Relaxed structures from a DFT study of the reaction Si-CH3 + HBr → Si-Br + CH4 of one molecule with one Si-CH3 bond in organosilicate glass (SiCOH) with two methyl groups to three Si (modelled as Si27C18O45H54)

They can include metastable forms, forms that only their symmetry keeps from distorting, and reference structures, such as a clean host or a free molecule. Many lattices were held, and may come from another functional. Learned potentials proposed many of the starting structures, and made any amorphous part.

A cell of the film after the gas was taken out (18 C, 54 H, 45 O and 27 Si atoms), relaxed in r2SCAN+rVV10:
144
Lattice="12.579 0.0609 0.2249 0.062 11.8359 0.0011 0.2299 -0.0009 12.4264" pbc="T T T"
O 0.951 9.6 0.199
H 7.383 8.187 0.325
O 8.176 11.183 0.33
H 2.901 4.235 0.442
C 6.516 8.849 0.432
Si 2.505 9.175 0.391
O 12.064 11.874 0.442
Si 4.362 11.725 0.531
H 9.036 5.882 0.725
O 3.358 10.495 0.789
Si 2.19 1.963 1.044
O 3.655 1.264 1.093
H 5.773 8.339 1.054
H 6.011 6.081 1.182
C 10.834 9.399 1.151
Si 7.02 10.442 1.207
Si 12.327 10.451 1.169
H 11.59 2.923 1.262
C 2.341 3.775 1.26
H 1.35 4.238 1.309
H 10.666 6.18 1.35
O 5.751 11.463 1.309
H 5.538 4.385 1.381
H 2.215 6.978 1.48
H 9.957 9.954 1.487
H 9.908 4.598 1.575
C 9.718 5.675 1.556
H 4.381 5.674 1.734
C 5.432 5.39 1.803
C 2.653 7.944 1.753
H 10.968 8.525 1.796
H 3.692 7.779 2.05
O 1.237 1.365 2.204
H 2.86 3.988 2.199
H 9.026 1.83 2.528
O 0.216 10.766 2.474
H 2.12 8.318 2.634
O 7.617 10.209 2.699
O 8.505 7.748 3.078
Si 0.44 0.36 3.173
Si 8.984 6.199 3.157
O 7.692 5.255 3.494
Si 6.061 5.383 3.528
C 8.845 1.661 3.596
H 8.448 0.648 3.699
O 11.629 1.139 3.797
Si 8.2 9.177 3.809
H 8.078 2.373 3.916
H 2.829 5.346 3.916
H 10.524 9.993 3.872
H 1.077 5.343 4.216
O 5.443 4.12 4.341
O 10.064 6.028 4.375
O 5.669 6.745 4.35
O 1.352 0.093 4.484
Si 10.407 1.918 4.523
O 10.779 3.51 4.588
C 9.726 9.82 4.599
C 2.061 5.373 4.693
O 7.039 8.925 4.937
H 9.554 10.749 5.149
H 5 1.244 5.198
O 1.946 2.547 5.225
H 2.16 6.335 5.208
H 10.083 9.069 5.312
Si 10.335 4.827 5.429
Si 6.378 7.582 5.55
H 6.684 1.614 5.603
Si 1.59 1.061 5.756
C 5.643 1.783 5.9
Si 5.303 3.581 5.883
Si 2.275 4.004 5.902
O 10.312 1.402 6.074
O 7.551 6.688 6.226
O 8.995 4.502 6.287
O 3.811 3.958 6.448
O 11.537 5.254 6.435
H 7.374 11.01 6.466
O 0.247 1.058 6.638
O 2.78 0.507 6.69
O 5.286 7.931 6.678
O 6.384 4.372 6.813
H 5.507 1.345 6.891
H 11.68 9.305 6.863
Si 7.731 5.256 6.994
H 12.692 7.86 6.959
O 1.235 4.189 7.154
Si 11.346 1.536 7.317
O 4.075 10.142 7.28
H 8.772 10.34 7.322
H 8.399 0.243 7.372
C 7.982 11.097 7.372
C 12.09 8.556 7.551
Si 12.228 4.472 7.705
Si 2.926 11.157 7.786
O 11.425 3.056 7.861
Si 4.856 8.875 7.911
O 1.515 10.391 7.854
H 11.251 7.998 7.977
O 10.833 0.521 8.46
Si 0.493 9.377 8.604
O 6.141 9.411 8.739
C 8.043 5.541 8.783
H 4.176 2.838 8.863
H 8.838 6.281 8.923
O 3.893 8.041 8.891
Si 6.94 10.836 8.851
O 5.82 0.237 8.983
H 8.336 4.619 9.294
C 12.054 5.376 9.289
H 7.141 5.931 9.267
H 12.565 6.341 9.293
O 3.291 11.74 9.25
H 2.475 5.419 9.486
H 11 5.534 9.536
O 1.34 8.36 9.549
O 12.066 10.322 9.756
Si 4.532 0.65 9.893
C 4.292 2.47 9.889
Si 11.415 11.792 9.89
H 7.957 2.042 10.12
H 12.494 4.762 10.083
Si 2.784 7.796 10.053
O 7.808 10.769 10.224
H 5.136 2.999 10.343
H 3.379 2.729 10.435
C 2.692 5.991 10.394
O 12.443 1.02 10.461
H 3.655 5.642 10.784
O 10.17 11.697 10.899
C 7.926 1.664 11.148
H 1.921 5.761 11.136
Si 8.592 11.759 11.25
O 4.807 0.043 11.373
O 3.256 8.6 11.387
H 6.896 1.736 11.507
H 8.538 2.324 11.772
H 6.314 9.005 11.864
Si 12.694 1.349 12.037
O 1.707 1.583 12.041
H 11.958 3.716 12.109
H 10.627 2.595 12.424
C 11.689 2.781 12.609
H 10.869 9.051 12.557
